Relaxed structures from a DFT study of La on Ta's site at the coherent twin boundary on (112) in Ta (Im-3m)

They can include metastable forms and reference structures, such as a clean host or a free molecule. Learned potentials proposed many of the starting structures, and made any amorphous part.

A guest at one site (LaTa155), relaxed in r2SCAN with the slip held:
156
Lattice="0 -9.348 0 8.5867 4.674 0 0 0 35.1495" pbc="T T T"
Ta 0.505 -7.011 0.631
Ta 3.367 -7.011 0.638
Ta 0.5 -2.337 0.627
Ta 3.363 -2.337 0.634
Ta 6.225 -2.337 0.646
Ta 6.225 2.337 0.638
Ta 2.413 -4.674 1.977
Ta 5.274 -4.679 1.991
Ta 8.139 -4.676 1.982
Ta 2.413 0 1.977
Ta 5.274 0.005 1.991
Ta 8.139 0.002 1.982
Ta 1.448 -7.011 3.316
Ta 1.449 -2.337 3.319
Ta 4.317 -2.337 3.336
Ta 7.176 -2.337 3.325
Ta 4.315 2.337 3.337
Ta 7.173 2.337 3.329
Ta 0.493 -4.669 4.674
Ta 3.361 -4.668 4.678
Ta 6.216 -4.681 4.684
Ta 0.493 -0.005 4.674
Ta 3.361 -0.006 4.678
Ta 6.216 0.007 4.684
Ta 2.413 -7.011 6.003
Ta 2.392 -2.337 6.012
Ta 8.099 -2.337 5.98
Ta 5.251 2.337 6.048
Ta 8.109 2.337 6.025
Ta 5.243 -2.337 6.051
Ta 1.434 -4.625 7.308
Ta 1.434 -0.049 7.308
Ta 4.267 -4.676 7.365
Ta 7.119 -4.697 7.352
Ta 4.267 0.002 7.365
Ta 7.119 0.023 7.352
Ta 6.205 -2.337 8.75
La 0.568 -7.011 8.793
Ta 3.519 -7.011 8.794
Ta 0.565 -2.337 8.766
Ta 3.405 -2.337 8.752
Ta 6.314 2.337 8.784
Ta 4.878 -4.674 10.132
Ta 2.07 -4.628 10.149
Ta 2.07 -0.046 10.149
Ta 4.878 0 10.132
Ta 7.686 -4.727 10.161
Ta 7.686 0.053 10.161
Ta 0.007 -2.337 11.544
Ta 2.887 -2.337 11.549
Ta 5.776 -2.337 11.52
Ta 5.74 2.337 11.542
Ta 0.032 -7.011 11.591
Ta 2.902 -7.011 11.556
Ta 0.975 -4.671 12.857
Ta 3.834 -4.666 12.85
Ta 6.692 -4.677 12.852
Ta 0.975 -0.003 12.857
Ta 3.834 -0.008 12.85
Ta 6.692 0.003 12.852
Ta 1.923 -7.011 14.218
Ta 1.928 -2.337 14.21
Ta 4.801 -2.337 14.197
Ta 7.661 -2.337 14.217
Ta 4.786 2.337 14.198
Ta 7.653 2.337 14.203
Ta 5.749 -4.677 15.543
Ta 5.749 0.003 15.543
Ta 0.026 -4.669 15.555
Ta 2.888 -4.672 15.554
Ta 0.026 -0.005 15.555
Ta 2.888 -0.002 15.554
Ta 0.977 -7.011 16.899
Ta 3.838 -7.011 16.896
Ta 0.976 -2.337 16.905
Ta 3.839 -2.337 16.9
Ta 6.7 -2.337 16.889
Ta 6.701 2.337 16.896
Ta 1.923 -4.673 18.25
Ta 4.786 -4.674 18.243
Ta 7.646 -4.675 18.248
Ta 1.923 -0.001 18.25
Ta 4.786 0 18.243
Ta 7.646 0.001 18.248
Ta 0.009 -7.011 19.593
Ta 2.871 -7.011 19.592
Ta 0.009 -2.337 19.597
Ta 2.874 -2.337 19.593
Ta 5.735 -2.337 19.587
Ta 5.733 2.337 19.592
Ta 0.961 -4.674 20.943
Ta 3.824 -4.674 20.939
Ta 6.687 -4.675 20.938
Ta 0.961 0 20.943
Ta 3.824 0 20.939
Ta 6.687 0.001 20.938
Ta 1.92 -7.011 22.288
Ta 1.921 -2.337 22.288
Ta 4.783 -2.337 22.286
Ta 7.644 -2.337 22.285
Ta 4.782 2.337 22.287
Ta 7.645 2.337 22.288
Ta 0.024 -4.675 23.638
Ta 2.887 -4.674 23.637
Ta 5.749 -4.674 23.637
Ta 0.024 0.001 23.638
Ta 2.887 0 23.637
Ta 5.749 0 23.637
Ta 0.975 -7.011 24.942
Ta 3.837 -7.011 24.941
Ta 0.976 -2.337 24.942
Ta 3.838 -2.337 24.941
Ta 6.699 -2.337 24.942
Ta 6.701 2.337 24.941
Ta 1.834 -4.675 26.342
Ta 4.696 -4.675 26.343
Ta 7.558 -4.674 26.342
Ta 1.834 0.001 26.342
Ta 4.696 0.001 26.343
Ta 7.558 0 26.342
Ta 0.409 -7.011 27.688
Ta 3.272 -7.011 27.688
Ta 0.411 -2.337 27.687
Ta 3.274 -2.337 27.689
Ta 6.134 -2.337 27.69
Ta 6.135 2.337 27.688
Ta 2.418 -4.674 29.085
Ta 5.28 -4.674 29.088
Ta 8.142 -4.674 29.087
Ta 2.418 0 29.085
Ta 5.28 0 29.088
Ta 8.142 0 29.087
Ta 1.47 -7.011 30.389
Ta 1.469 -2.337 30.39
Ta 4.332 -2.337 30.393
Ta 7.194 -2.337 30.394
Ta 4.331 2.337 30.392
Ta 7.193 2.337 30.391
Ta 0.504 -4.674 31.741
Ta 3.367 -4.674 31.742
Ta 6.229 -4.674 31.745
Ta 0.504 0 31.741
Ta 3.367 0 31.742
Ta 6.229 0 31.745
Ta 2.407 -7.011 33.09
Ta 2.409 -2.337 33.087
Ta 5.271 -2.337 33.093
Ta 8.132 -2.337 33.091
Ta 5.269 2.337 33.092
Ta 8.131 2.337 33.086
Ta 1.453 -4.673 34.434
Ta 4.314 -4.673 34.438
Ta 7.176 -4.675 34.438
Ta 1.453 -0.001 34.434
Ta 4.314 -0.001 34.438
Ta 7.176 0.001 34.438

A guest at one site (LaTa155), relaxed in r2SCAN with the slip held:
156
Lattice="0 -9.348 0 8.5867 4.674 0 0 0 35.1495" pbc="T T T"
Ta 0.496 -7.007 0.634
Ta 3.355 -7.009 0.628
Ta 0.496 -2.341 0.634
Ta 3.355 -2.339 0.628
Ta 6.216 -2.333 0.636
Ta 6.216 2.333 0.636
Ta 2.399 -4.674 1.977
Ta 5.268 -4.674 1.979
Ta 8.133 -4.674 1.966
Ta 2.411 0 1.975
Ta 5.275 0 1.989
Ta 8.125 0 1.982
Ta 1.451 -7.009 3.334
Ta 1.451 -2.339 3.334
Ta 4.318 -2.346 3.322
Ta 7.177 -2.332 3.33
Ta 4.318 2.346 3.322
Ta 7.177 2.332 3.33
Ta 0.474 0 4.595
Ta 0.49 -4.674 4.684
Ta 3.363 -4.674 4.665
Ta 6.216 -4.674 4.684
Ta 3.383 0 4.651
Ta 6.231 0 4.691
Ta 2.419 -6.953 6.012
Ta 2.419 -2.395 6.012
Ta 5.252 -2.345 6.042
Ta 8.103 -2.325 6.04
Ta 5.252 2.345 6.042
Ta 8.103 2.325 6.04
Ta 4.4 0 7.339
Ta 1.426 -4.674 7.369
Ta 4.286 -4.674 7.364
Ta 7.074 -4.674 7.364
La 1.469 0 7.395
Ta 7.171 0 7.366
Ta 3.479 -6.966 8.782
Ta 0.584 -6.947 8.842
Ta 0.584 -2.401 8.842
Ta 3.479 -2.382 8.782
Ta 6.326 -2.35 8.776
Ta 6.326 2.35 8.776
Ta 2.009 -4.674 10.145
Ta 4.869 -4.674 10.142
Ta 4.847 0 10.098
Ta 7.716 0 10.127
Ta 7.706 -4.674 10.19
Ta 1.987 0 10.223
Ta 2.862 -7.005 11.539
Ta 2.862 -2.343 11.539
Ta 5.723 -2.33 11.535
Ta 5.723 2.33 11.535
Ta 0.005 -7.002 11.552
Ta 0.005 -2.346 11.552
Ta 3.822 0 12.83
Ta 6.679 0 12.84
Ta 0.958 -4.674 12.862
Ta 3.817 -4.674 12.85
Ta 6.673 -4.674 12.853
Ta 0.954 0 12.861
Ta 1.928 -7.008 14.207
Ta 1.928 -2.34 14.207
Ta 4.787 -2.334 14.198
Ta 7.649 -2.33 14.202
Ta 4.787 2.334 14.198
Ta 7.649 2.33 14.202
Ta 5.749 -4.674 15.544
Ta 2.89 0 15.545
Ta 5.749 0 15.543
Ta 0.024 -4.674 15.559
Ta 2.889 -4.674 15.552
Ta 0.025 0 15.55
Ta 0.979 -7.011 16.899
Ta 3.842 -7.012 16.895
Ta 0.979 -2.337 16.899
Ta 3.842 -2.336 16.895
Ta 6.704 -2.337 16.893
Ta 6.704 2.337 16.893
Ta 1.929 -4.674 18.247
Ta 4.793 -4.674 18.242
Ta 7.654 -4.674 18.243
Ta 1.929 0 18.243
Ta 4.792 0 18.242
Ta 7.654 0 18.247
Ta 0.019 -7.011 19.593
Ta 2.881 -7.012 19.591
Ta 0.019 -2.337 19.593
Ta 2.881 -2.336 19.591
Ta 5.743 -2.337 19.589
Ta 5.743 2.337 19.589
Ta 0.974 -4.674 20.939
Ta 3.836 -4.674 20.936
Ta 6.698 -4.674 20.935
Ta 0.974 0 20.938
Ta 3.836 0 20.938
Ta 6.698 0 20.938
Ta 1.933 -7.011 22.286
Ta 1.933 -2.337 22.286
Ta 4.795 -2.337 22.284
Ta 7.656 -2.338 22.285
Ta 4.795 2.337 22.284
Ta 7.656 2.338 22.285
Ta 0.036 -4.674 23.637
Ta 2.899 -4.674 23.636
Ta 5.761 -4.674 23.635
Ta 0.036 0 23.636
Ta 2.898 0 23.636
Ta 5.76 0 23.637
Ta 0.986 -7.01 24.941
Ta 3.848 -7.011 24.94
Ta 0.986 -2.338 24.941
Ta 3.848 -2.337 24.94
Ta 6.71 -2.337 24.941
Ta 6.71 2.337 24.941
Ta 1.84 -4.674 26.341
Ta 4.703 -4.674 26.341
Ta 7.564 -4.674 26.339
Ta 1.838 0 26.339
Ta 4.7 0 26.34
Ta 7.563 0 26.34
Ta 0.402 -7.011 27.684
Ta 3.265 -7.011 27.685
Ta 0.402 -2.337 27.684
Ta 3.265 -2.337 27.685
Ta 6.127 -2.337 27.686
Ta 6.127 2.337 27.686
Ta 2.409 -4.674 29.085
Ta 5.271 -4.674 29.087
Ta 8.133 -4.674 29.088
Ta 2.41 0 29.084
Ta 5.271 0 29.085
Ta 8.134 0 29.085
Ta 1.457 -7.012 30.389
Ta 1.457 -2.336 30.389
Ta 4.321 -2.336 30.39
Ta 7.182 -2.337 30.391
Ta 4.321 2.336 30.39
Ta 7.182 2.337 30.391
Ta 0.49 -4.674 31.737
Ta 3.354 -4.674 31.739
Ta 6.218 -4.674 31.742
Ta 0.491 0 31.742
Ta 3.353 0 31.742
Ta 6.216 0 31.741
Ta 2.398 -7.01 33.086
Ta 2.398 -2.338 33.086
Ta 5.259 -2.337 33.088
Ta 8.122 -2.336 33.089
Ta 5.259 2.337 33.088
Ta 8.122 2.336 33.089
Ta 1.439 -4.674 34.429
Ta 4.305 -4.674 34.431
Ta 7.166 -4.674 34.441
Ta 1.445 0 34.435
Ta 4.305 0 34.439
Ta 7.163 0 34.437

A guest at one site (LaTa155), relaxed in r2SCAN with the slip held:
156
Lattice="0 -9.348 0 8.5867 4.674 0 0 0 35.1495" pbc="T T T"
Ta 0.494 -7.011 0.612
Ta 3.36 -7.011 0.615
Ta 0.493 -2.337 0.63
Ta 3.354 -2.337 0.629
Ta 6.223 -2.337 0.636
Ta 6.224 2.337 0.636
Ta 2.407 -4.673 1.978
Ta 5.275 -4.666 1.979
Ta 8.131 -4.677 1.976
Ta 2.407 -0.001 1.978
Ta 5.275 -0.008 1.979
Ta 8.131 0.003 1.976
Ta 1.435 -7.011 3.253
Ta 1.452 -2.337 3.327
Ta 4.331 -2.337 3.32
Ta 7.185 -2.337 3.347
Ta 4.347 2.337 3.298
Ta 7.188 2.337 3.334
Ta 0.472 -4.651 4.674
Ta 6.216 -4.68 4.695
Ta 3.389 -4.61 4.652
Ta 3.389 -0.064 4.652
Ta 0.472 -0.023 4.674
Ta 6.216 0.006 4.695
La 2.382 -7.011 6.04
Ta 2.389 -2.337 6.052
Ta 5.238 -2.337 6.059
Ta 8.041 -2.337 6.07
Ta 5.326 2.337 6.057
Ta 8.127 2.337 6.052
Ta 4.312 -4.656 7.395
Ta 7.168 -4.669 7.377
Ta 1.414 -4.616 7.407
Ta 1.414 -0.058 7.407
Ta 4.312 -0.018 7.395
Ta 7.168 -0.005 7.377
Ta 0.537 -7.011 8.815
Ta 0.571 -2.337 8.8
Ta 3.447 -2.337 8.792
Ta 6.296 -2.337 8.794
Ta 6.316 2.337 8.784
Ta 3.478 -7.011 8.86
Ta 2.019 -4.673 10.138
Ta 4.883 -4.676 10.149
Ta 7.739 -4.68 10.142
Ta 2.019 -0.001 10.138
Ta 4.883 0.002 10.149
Ta 7.739 0.006 10.142
Ta 0.001 -7.011 11.539
Ta 2.866 -2.337 11.545
Ta 5.726 -2.337 11.546
Ta 5.733 2.337 11.542
Ta 2.871 -7.011 11.551
Ta 0.009 -2.337 11.555
Ta 0.961 -4.672 12.848
Ta 0.961 -0.002 12.848
Ta 3.824 -4.674 12.851
Ta 6.683 -4.676 12.85
Ta 3.824 0 12.851
Ta 6.683 0.002 12.85
Ta 1.927 -7.011 14.2
Ta 1.927 -2.337 14.201
Ta 4.79 -2.337 14.201
Ta 7.653 -2.337 14.199
Ta 4.789 2.337 14.201
Ta 7.65 2.337 14.201
Ta 0.023 -4.674 15.546
Ta 2.885 -4.674 15.55
Ta 5.748 -4.673 15.549
Ta 0.023 0 15.546
Ta 2.885 0 15.55
Ta 5.748 -0.001 15.549
Ta 0.978 -7.011 16.893
Ta 3.84 -7.011 16.895
Ta 0.978 -2.337 16.896
Ta 3.84 -2.337 16.895
Ta 6.703 -2.337 16.896
Ta 6.703 2.337 16.895
Ta 1.927 -4.674 18.241
Ta 4.789 -4.674 18.242
Ta 7.651 -4.674 18.241
Ta 1.927 0 18.241
Ta 4.789 0 18.242
Ta 7.651 0 18.241
Ta 0.014 -7.011 19.587
Ta 2.876 -7.011 19.589
Ta 0.013 -2.337 19.59
Ta 2.876 -2.337 19.59
Ta 5.739 -2.337 19.589
Ta 5.737 2.337 19.59
Ta 0.968 -4.674 20.935
Ta 3.83 -4.674 20.936
Ta 6.693 -4.674 20.936
Ta 0.968 0 20.935
Ta 3.83 0 20.936
Ta 6.693 0 20.936
Ta 1.927 -7.011 22.282
Ta 1.927 -2.337 22.281
Ta 4.79 -2.337 22.282
Ta 7.651 -2.337 22.282
Ta 4.789 2.337 22.283
Ta 7.651 2.337 22.282
Ta 0.031 -4.674 23.633
Ta 2.893 -4.674 23.633
Ta 5.755 -4.674 23.634
Ta 0.031 0 23.633
Ta 2.893 0 23.633
Ta 5.755 0 23.634
Ta 0.98 -7.011 24.938
Ta 3.843 -7.011 24.938
Ta 0.981 -2.337 24.936
Ta 3.843 -2.337 24.938
Ta 6.705 -2.337 24.938
Ta 6.706 2.337 24.938
Ta 1.836 -4.674 26.336
Ta 4.699 -4.674 26.338
Ta 7.561 -4.673 26.337
Ta 1.836 0 26.336
Ta 4.699 0 26.338
Ta 7.561 -0.001 26.337
Ta 0.406 -7.011 27.685
Ta 3.267 -7.011 27.682
Ta 0.404 -2.337 27.68
Ta 3.268 -2.337 27.683
Ta 6.131 -2.337 27.685
Ta 6.128 2.337 27.683
Ta 2.411 -4.674 29.081
Ta 5.274 -4.674 29.083
Ta 8.135 -4.675 29.083
Ta 2.411 0 29.081
Ta 5.274 0 29.083
Ta 8.135 0.001 29.083
Ta 1.463 -7.011 30.387
Ta 1.46 -2.337 30.382
Ta 4.324 -2.337 30.386
Ta 7.188 -2.337 30.389
Ta 4.326 2.337 30.388
Ta 7.187 2.337 30.387
Ta 0.498 -4.673 31.736
Ta 3.361 -4.673 31.736
Ta 6.222 -4.673 31.737
Ta 0.498 -0.001 31.736
Ta 3.361 -0.001 31.736
Ta 6.222 -0.001 31.737
Ta 2.405 -7.011 33.082
Ta 2.4 -2.337 33.079
Ta 5.262 -2.337 33.083
Ta 8.124 -2.337 33.089
Ta 5.267 2.337 33.091
Ta 8.125 2.337 33.088
Ta 1.448 -4.671 34.43
Ta 4.31 -4.671 34.43
Ta 7.169 -4.677 34.436
Ta 1.448 -0.003 34.43
Ta 4.31 -0.003 34.43
Ta 7.169 0.003 34.436

A guest at one site (LaTa155), relaxed in r2SCAN with the slip held:
156
Lattice="0 -9.348 0 8.5867 4.674 0 0 0 35.1495" pbc="T T T"
Ta 0.473 -6.991 0.629
Ta 3.384 -6.947 0.61
Ta 0.473 -2.357 0.629
Ta 3.384 -2.401 0.61
Ta 6.214 -2.332 0.647
Ta 6.214 2.332 0.647
Ta 2.407 -4.674 2.005
Ta 5.258 -4.674 2.005
Ta 8.049 -4.674 2.001
La 2.417 0 2.014
Ta 5.349 0 2.003
Ta 8.141 0 2.002
Ta 1.423 -6.947 3.401
Ta 1.423 -2.401 3.401
Ta 4.334 -2.36 3.381
Ta 7.18 -2.343 3.36
Ta 7.18 2.343 3.36
Ta 4.334 2.36 3.381
Ta 0.476 -4.674 4.738
Ta 3.356 -4.674 4.728
Ta 6.208 -4.674 4.724
Ta 0.463 0 4.745
Ta 6.207 0 4.714
Ta 3.371 0 4.801
Ta 2.385 -7.007 6.081
Ta 2.385 -2.341 6.081
Ta 5.248 -2.343 6.085
Ta 8.105 -2.333 6.081
Ta 5.248 2.343 6.085
Ta 8.105 2.333 6.081
Ta 1.435 -4.674 7.391
Ta 4.298 -4.674 7.39
Ta 7.157 -4.674 7.384
Ta 1.437 0 7.398
Ta 4.298 0 7.401
Ta 7.155 0 7.382
Ta 0.576 -7.009 8.789
Ta 3.437 -7.009 8.788
Ta 0.576 -2.339 8.789
Ta 3.437 -2.339 8.788
Ta 6.304 -2.34 8.785
Ta 6.304 2.34 8.785
Ta 2.016 -4.674 10.136
Ta 4.878 -4.674 10.135
Ta 7.739 -4.674 10.132
Ta 2.013 0 10.136
Ta 4.877 0 10.133
Ta 7.742 0 10.132
Ta 0.009 -7.011 11.534
Ta 2.872 -7.01 11.536
Ta 0.009 -2.337 11.534
Ta 2.872 -2.338 11.536
Ta 5.734 -2.337 11.535
Ta 5.734 2.337 11.535
Ta 0.96 -4.674 12.839
Ta 3.821 -4.674 12.842
Ta 6.683 -4.674 12.84
Ta 0.959 0 12.839
Ta 3.822 0 12.838
Ta 6.683 0 12.837
Ta 1.925 -7.011 14.191
Ta 1.925 -2.337 14.191
Ta 4.787 -2.337 14.19
Ta 7.649 -2.337 14.19
Ta 4.787 2.337 14.19
Ta 7.649 2.337 14.19
Ta 0.021 -4.674 15.538
Ta 2.884 -4.674 15.539
Ta 5.746 -4.674 15.538
Ta 0.022 0 15.538
Ta 2.885 0 15.538
Ta 5.746 0 15.537
Ta 0.977 -7.011 16.884
Ta 3.839 -7.011 16.885
Ta 0.977 -2.337 16.884
Ta 3.839 -2.337 16.885
Ta 6.701 -2.337 16.884
Ta 6.701 2.337 16.884
Ta 1.926 -4.674 18.232
Ta 4.789 -4.674 18.233
Ta 7.651 -4.674 18.232
Ta 1.926 0 18.232
Ta 4.788 0 18.232
Ta 7.651 0 18.232
Ta 0.013 -7.011 19.58
Ta 2.875 -7.011 19.58
Ta 0.013 -2.337 19.58
Ta 2.875 -2.337 19.58
Ta 5.738 -2.337 19.58
Ta 5.738 2.337 19.58
Ta 0.968 -4.674 20.926
Ta 3.831 -4.674 20.926
Ta 6.692 -4.674 20.926
Ta 0.968 0 20.927
Ta 3.831 0 20.927
Ta 6.693 0 20.926
Ta 1.928 -7.011 22.274
Ta 1.928 -2.337 22.274
Ta 4.79 -2.337 22.273
Ta 7.652 -2.337 22.274
Ta 4.79 2.337 22.273
Ta 7.652 2.337 22.274
Ta 0.032 -4.674 23.624
Ta 2.894 -4.674 23.624
Ta 5.755 -4.674 23.625
Ta 0.031 0 23.627
Ta 2.893 0 23.624
Ta 5.756 0 23.625
Ta 0.981 -7.012 24.93
Ta 3.844 -7.012 24.928
Ta 0.981 -2.336 24.93
Ta 3.844 -2.336 24.928
Ta 6.706 -2.338 24.93
Ta 6.706 2.338 24.93
Ta 1.837 -4.674 26.326
Ta 4.7 -4.674 26.33
Ta 7.567 -4.674 26.333
Ta 1.842 0 26.329
Ta 4.703 0 26.331
Ta 7.565 0 26.328
Ta 0.412 -7.01 27.676
Ta 3.275 -7.011 27.674
Ta 0.412 -2.338 27.676
Ta 3.275 -2.337 27.674
Ta 6.136 -2.338 27.675
Ta 6.136 2.338 27.675
Ta 2.417 -4.674 29.069
Ta 5.28 -4.674 29.073
Ta 8.141 -4.674 29.082
Ta 2.423 0 29.075
Ta 5.284 0 29.079
Ta 8.143 0 29.076
Ta 1.47 -7.007 30.38
Ta 1.47 -2.341 30.38
Ta 4.331 -2.338 30.378
Ta 7.191 -2.334 30.383
Ta 4.331 2.338 30.378
Ta 7.191 2.334 30.383
Ta 0.498 -4.674 31.731
Ta 3.358 -4.674 31.73
Ta 6.227 -4.674 31.732
Ta 0.5 0 31.717
Ta 3.367 0 31.723
Ta 6.231 0 31.737
Ta 2.403 -7.011 33.084
Ta 2.403 -2.337 33.084
Ta 5.272 -2.346 33.079
Ta 8.127 -2.332 33.079
Ta 5.272 2.346 33.079
Ta 8.127 2.332 33.079
Ta 1.443 -4.674 34.43
Ta 4.321 -4.674 34.423
Ta 7.17 -4.674 34.442
Ta 1.422 0 34.363
Ta 4.338 0 34.406
Ta 7.18 0 34.436

A guest at one site (LaTa155), relaxed in r2SCAN with the slip held:
156
Lattice="0 -9.348 0 8.5867 4.674 0 0 0 35.1495" pbc="T T T"
La 0.495 -7.011 0.655
Ta 3.434 -7.011 0.655
Ta 0.495 -2.337 0.655
Ta 3.347 -2.337 0.655
Ta 6.144 -2.337 0.654
Ta 6.23 2.337 0.654
Ta 2.432 -4.651 2.031
Ta 5.278 -4.668 2.011
Ta 8.108 -4.739 2.048
Ta 2.432 -0.023 2.031
Ta 5.278 -0.006 2.011
Ta 8.108 0.065 2.048
Ta 1.474 -7.011 3.445
Ta 1.454 -2.337 3.381
Ta 4.307 -2.337 3.375
Ta 7.151 -2.337 3.398
Ta 4.314 2.337 3.365
Ta 7.163 2.337 3.388
Ta 0.492 -4.674 4.726
Ta 3.358 -4.669 4.733
Ta 6.211 -4.68 4.728
Ta 0.492 0 4.726
Ta 3.358 -0.005 4.733
Ta 6.211 0.006 4.728
Ta 2.392 -7.011 6.094
Ta 2.39 -2.337 6.081
Ta 5.246 -2.337 6.077
Ta 8.111 -2.337 6.089
Ta 5.251 2.337 6.079
Ta 8.117 2.337 6.081
Ta 1.437 -4.673 7.386
Ta 4.302 -4.672 7.383
Ta 7.162 -4.675 7.386
Ta 1.437 -0.001 7.386
Ta 4.302 -0.002 7.383
Ta 7.162 0.001 7.386
Ta 0.578 -7.011 8.785
Ta 3.445 -7.011 8.782
Ta 0.583 -2.337 8.788
Ta 3.442 -2.337 8.783
Ta 6.302 -2.337 8.78
Ta 6.309 2.337 8.787
Ta 2.012 -4.673 10.133
Ta 4.875 -4.673 10.131
Ta 7.737 -4.674 10.132
Ta 2.012 -0.001 10.133
Ta 4.875 -0.001 10.131
Ta 7.737 0 10.132
Ta 0.008 -7.011 11.531
Ta 2.869 -7.011 11.53
Ta 0.007 -2.337 11.532
Ta 2.869 -2.337 11.532
Ta 5.731 -2.337 11.532
Ta 5.732 2.337 11.531
Ta 0.958 -4.674 12.836
Ta 3.82 -4.674 12.836
Ta 6.682 -4.675 12.836
Ta 0.958 0 12.836
Ta 3.82 0 12.836
Ta 6.682 0.001 12.836
Ta 1.925 -7.011 14.188
Ta 1.924 -2.337 14.187
Ta 4.786 -2.337 14.188
Ta 7.649 -2.337 14.187
Ta 4.787 2.337 14.188
Ta 7.649 2.337 14.188
Ta 0.022 -4.674 15.535
Ta 2.884 -4.674 15.535
Ta 5.746 -4.674 15.535
Ta 0.022 0 15.535
Ta 2.884 0 15.535
Ta 5.746 0 15.535
Ta 0.977 -7.011 16.882
Ta 3.839 -7.011 16.881
Ta 0.977 -2.337 16.881
Ta 3.839 -2.337 16.882
Ta 6.701 -2.337 16.882
Ta 6.701 2.337 16.882
Ta 1.926 -4.674 18.23
Ta 4.789 -4.674 18.229
Ta 7.651 -4.674 18.229
Ta 1.926 0 18.23
Ta 4.789 0 18.229
Ta 7.651 0 18.229
Ta 0.014 -7.011 19.577
Ta 2.876 -7.011 19.577
Ta 0.014 -2.337 19.577
Ta 2.877 -2.337 19.577
Ta 5.739 -2.337 19.577
Ta 5.738 2.337 19.577
Ta 0.969 -4.674 20.924
Ta 3.832 -4.674 20.924
Ta 6.694 -4.674 20.924
Ta 0.969 0 20.924
Ta 3.832 0 20.924
Ta 6.694 0 20.924
Ta 1.929 -7.011 22.271
Ta 1.929 -2.337 22.271
Ta 4.791 -2.337 22.271
Ta 7.653 -2.337 22.271
Ta 4.791 2.337 22.271
Ta 7.653 2.337 22.271
Ta 0.033 -4.674 23.623
Ta 2.895 -4.673 23.623
Ta 5.758 -4.674 23.623
Ta 0.033 0 23.623
Ta 2.895 -0.001 23.623
Ta 5.758 0 23.623
Ta 0.983 -7.011 24.928
Ta 3.846 -7.011 24.927
Ta 0.984 -2.337 24.927
Ta 3.846 -2.337 24.928
Ta 6.708 -2.337 24.929
Ta 6.708 2.337 24.926
Ta 1.841 -4.674 26.327
Ta 4.703 -4.675 26.328
Ta 7.565 -4.675 26.326
Ta 1.841 0 26.327
Ta 4.703 0.001 26.328
Ta 7.565 0.001 26.326
Ta 0.413 -7.011 27.673
Ta 3.275 -7.011 27.679
Ta 0.407 -2.337 27.671
Ta 3.269 -2.337 27.671
Ta 6.133 -2.337 27.677
Ta 6.135 2.337 27.676
Ta 2.416 -4.673 29.073
Ta 5.275 -4.676 29.076
Ta 8.14 -4.675 29.073
Ta 2.416 -0.001 29.073
Ta 5.275 0.002 29.076
Ta 8.14 0.001 29.073
Ta 1.466 -7.011 30.37
Ta 1.461 -2.337 30.378
Ta 4.327 -2.337 30.38
Ta 7.186 -2.337 30.365
Ta 4.332 2.337 30.382
Ta 7.187 2.337 30.378
Ta 0.499 -4.674 31.733
Ta 3.367 -4.668 31.73
Ta 6.22 -4.679 31.726
Ta 0.499 0 31.733
Ta 3.367 -0.006 31.73
Ta 6.22 0.005 31.726
Ta 8.103 -2.337 33.013
Ta 2.427 -7.011 33.06
Ta 2.414 -2.337 33.071
Ta 5.263 -2.337 33.094
Ta 5.27 2.337 33.084
Ta 8.124 2.337 33.078
Ta 4.3 -4.68 34.448
Ta 7.145 -4.697 34.428
Ta 1.469 -4.609 34.411
Ta 1.469 -0.065 34.411
Ta 4.3 0.006 34.448
Ta 7.145 0.023 34.428
